Relaxed surfaces of Mg2Au (P4/nmm)

Miller indices refer to the conventional cell with roughly a = 4.1 Å, c = 7.0 Å. A slab's termination, or an adsorbate's site, needn't be the most stable one. Unless it was free, the lattice is the bulk crystal's, which may come from another functional.

A (111) slab (10 Au and 20 Mg atoms), relaxed in r2SCAN:
30
Lattice="5.7541 0 0 2.8771 7.7474 0 0 0 26.3015" pbc="T T F"
Au 5.754 0.152 7.449
Mg 4.311 5.633 7.649
Mg 7.197 5.633 7.649
Mg 2.877 0.812 7.719
Mg 5.754 2.673 8.329
Au 2.877 3.426 8.434
Au 5.754 6.772 9.833
Mg 2.877 7.462 10.204
Mg 4.311 4.552 10.45
Mg 7.197 4.552 10.45
Mg 2.877 1.584 10.885
Au 5.754 2.285 11.152
Au 2.877 5.716 12.517
Mg 5.754 6.431 12.756
Mg 1.438 3.474 13.151
Mg 4.316 3.474 13.151
Mg 5.754 0.517 13.545
Au 2.877 1.232 13.785
Au 5.754 4.663 15.15
Mg 2.877 5.364 15.417
Mg 1.443 2.396 15.852
Mg 4.311 2.396 15.852
Mg 5.754 7.233 16.097
Au 5.754 0.176 16.468
Au 2.877 3.521 17.867
Mg 5.754 4.275 17.973
Mg 2.877 6.135 18.582
Mg 1.443 1.315 18.653
Mg 4.311 1.315 18.653
Au 5.754 6.796 18.852

A (001) slab (4 Au and 8 Mg atoms), relaxed in r2SCAN:
12
Lattice="4.0688 0 0 0 4.0688 0 0 0 26.7292" pbc="T T F"
Mg 1.017 1.017 7.321
Au 3.052 3.052 7.919
Mg 3.052 1.017 9.765
Mg 1.017 3.052 9.765
Au 1.017 1.017 11.593
Mg 3.052 3.052 12.406
Mg 1.017 1.017 14.324
Au 3.052 3.052 15.136
Mg 3.052 1.017 16.964
Mg 1.017 3.052 16.964
Au 1.017 1.017 18.811
Mg 3.052 3.052 19.408

A (101) slab (8 Au and 16 Mg atoms), relaxed in r2SCAN:
24
Lattice="4.0688 0 0 0 8.2644 0 0 0 27.6889" pbc="T T F"
Mg 1.017 6.819 7.442
Mg 1.017 1.656 7.751
Au 3.052 0.069 8.503
Au 1.017 4.192 8.569
Mg 3.052 5.763 9.308
Mg 3.052 2.428 10.019
Mg 1.017 8.002 10.671
Mg 1.017 4.763 11.181
Au 1.017 2.127 12.05
Au 3.052 6.37 12.042
Mg 3.052 3.765 12.969
Mg 3.052 0.471 13.456
Mg 1.017 6.042 14.233
Mg 1.017 2.748 14.719
Au 1.017 0.143 15.647
Au 3.052 4.386 15.639
Mg 3.052 1.75 16.508
Mg 3.052 6.776 17.017
Mg 1.017 4.085 17.67
Mg 1.017 0.75 18.381
Au 3.052 2.321 19.12
Au 1.017 6.444 19.185
Mg 3.052 4.857 19.938
Mg 3.052 7.958 20.247

A (110) slab (20 Au and 40 Mg atoms), relaxed in r2SCAN:
60
Lattice="5.7541 0 0 0 14.3869 0 0 0 28.7053" pbc="T T F"
Mg 1.439 0 7.089
Mg 4.316 0 7.089
Au 0 1.748 8.606
Au 2.877 12.639 8.606
Mg 2.877 2.479 8.812
Mg 0 4.423 8.808
Au 2.877 5.122 8.799
Au 0 9.265 8.799
Mg 2.877 9.964 8.808
Mg 0 11.908 8.812
Mg 1.439 7.193 9.752
Mg 4.316 7.193 9.752
Mg 1.439 0 10.11
Mg 4.316 0 10.11
Au 0 5.366 11.385
Au 2.877 9.021 11.385
Mg 2.877 4.579 11.529
Mg 0 9.808 11.529
Au 2.877 1.842 11.595
Mg 0 2.598 11.557
Mg 2.877 11.789 11.557
Au 0 12.544 11.595
Mg 1.439 7.193 12.781
Mg 4.316 7.193 12.781
Mg 1.439 0 13.015
Mg 4.316 0 13.015
Mg 0 4.597 14.244
Mg 2.877 9.79 14.244
Au 2.877 5.341 14.292
Au 0 9.046 14.292
Au 0 1.853 14.413
Au 2.877 12.534 14.413
Mg 2.877 2.597 14.462
Mg 0 11.79 14.462
Mg 1.439 7.193 15.69
Mg 4.316 7.193 15.69
Mg 1.439 0 15.925
Mg 4.316 0 15.925
Mg 2.877 4.596 17.149
Au 0 5.351 17.11
Au 2.877 9.036 17.11
Mg 0 9.791 17.149
Mg 0 2.615 17.176
Mg 2.877 11.772 17.176
Au 2.877 1.827 17.32
Au 0 12.56 17.32
Mg 1.439 7.193 18.595
Mg 4.316 7.193 18.595
Mg 1.439 0 18.953
Mg 4.316 0 18.953
Au 0 2.072 19.906
Mg 2.877 2.771 19.897
Mg 0 4.715 19.893
Mg 2.877 9.672 19.893
Mg 0 11.616 19.897
Au 2.877 12.315 19.906
Au 2.877 5.445 20.1
Au 0 8.942 20.1
Mg 1.439 7.193 21.617
Mg 4.316 7.193 21.617

A (100) slab (8 Au and 16 Mg atoms), relaxed in r2SCAN:
24
Lattice="4.0688 0 0 0 7.1934 0 0 0 28.5607" pbc="T T F"
Mg 1.017 7.177 6.914
Au 3.052 5.41 7.257
Mg 3.052 2.754 7.594
Mg 3.052 0.017 9.146
Au 1.017 1.829 9.112
Mg 1.017 4.615 9.288
Mg 1.017 0.033 11.21
Mg 3.052 2.613 11.24
Au 3.052 5.362 11.21
Mg 1.017 4.602 13.23
Mg 3.052 0.007 13.258
Au 1.017 1.858 13.264
Mg 3.052 2.592 15.33
Au 3.052 5.335 15.297
Mg 1.017 7.186 15.302
Mg 1.017 4.581 17.321
Au 1.017 1.832 17.351
Mg 3.052 7.16 17.351
Mg 3.052 2.579 19.273
Au 3.052 5.364 19.449
Mg 1.017 7.176 19.414
Mg 1.017 4.44 20.967
Au 1.017 1.783 21.304
Mg 3.052 0.016 21.647

A (102) slab (10 Au and 20 Mg atoms), relaxed in r2SCAN:
30
Lattice="4.0688 0 0 0 10.8612 0 0 0 26.526" pbc="T T F"
Mg 1.017 5.655 6.985
Au 1.017 2.739 7.306
Mg 3.052 0.775 8.14
Mg 1.017 8.53 8.217
Mg 3.052 4.058 8.406
Au 3.052 6.749 8.468
Au 1.017 10.648 9.835
Mg 1.017 2.558 9.941
Mg 1.017 5.769 10.42
Mg 3.052 8.532 10.664
Au 3.052 3.781 11.206
Mg 3.052 1.002 11.28
Au 1.017 7.535 12.536
Mg 1.017 10.284 12.56
Mg 1.017 2.715 13.195
Mg 3.052 5.481 13.331
Au 3.052 0.661 13.99
Mg 3.052 8.773 13.966
Mg 1.017 7.194 15.246
Au 1.017 4.415 15.32
Mg 1.017 10.525 15.862
Mg 3.052 2.427 16.106
Mg 3.052 5.638 16.586
Au 3.052 8.409 16.691
Au 1.017 1.447 18.059
Mg 1.017 4.138 18.12
Mg 3.052 10.527 18.309
Mg 1.017 7.421 18.386
Au 3.052 5.457 19.22
Mg 3.052 2.541 19.541

A (201) slab (12 Au and 24 Mg atoms), relaxed in r2SCAN:
36
Lattice="4.0688 0 0 0 14.9511 0 0 0 26.0656" pbc="T T F"
Mg 1.017 14.168 7.044
Au 3.052 0.803 7.824
Mg 1.017 9.195 8.434
Au 1.017 11.828 8.704
Mg 3.052 3.271 8.807
Mg 1.017 6.107 8.835
Mg 3.052 13.463 9.081
Au 3.052 7.85 9.543
Mg 1.017 1.047 9.934
Au 1.017 3.786 10.487
Mg 3.052 10.456 10.547
Mg 3.052 5.579 10.956
Mg 1.017 12.988 11.133
Au 3.052 14.756 11.574
Mg 1.017 8.036 11.725
Mg 3.052 2.473 12.313
Au 1.017 10.658 12.599
Mg 1.017 4.978 12.942
Mg 3.052 12.466 13.124
Au 3.052 6.786 13.466
Mg 1.017 0.02 13.753
Mg 3.052 9.408 14.34
Au 1.017 2.688 14.492
Mg 3.052 4.456 14.932
Mg 1.017 11.865 15.109
Mg 1.017 6.988 15.519
Au 3.052 13.658 15.578
Mg 3.052 1.446 16.131
Au 1.017 9.594 16.523
Mg 1.017 3.981 16.985
Mg 3.052 11.337 17.23
Mg 1.017 14.173 17.258
Au 3.052 5.616 17.361
Mg 3.052 8.249 17.632
Au 1.017 1.69 18.241
Mg 3.052 3.276 19.022
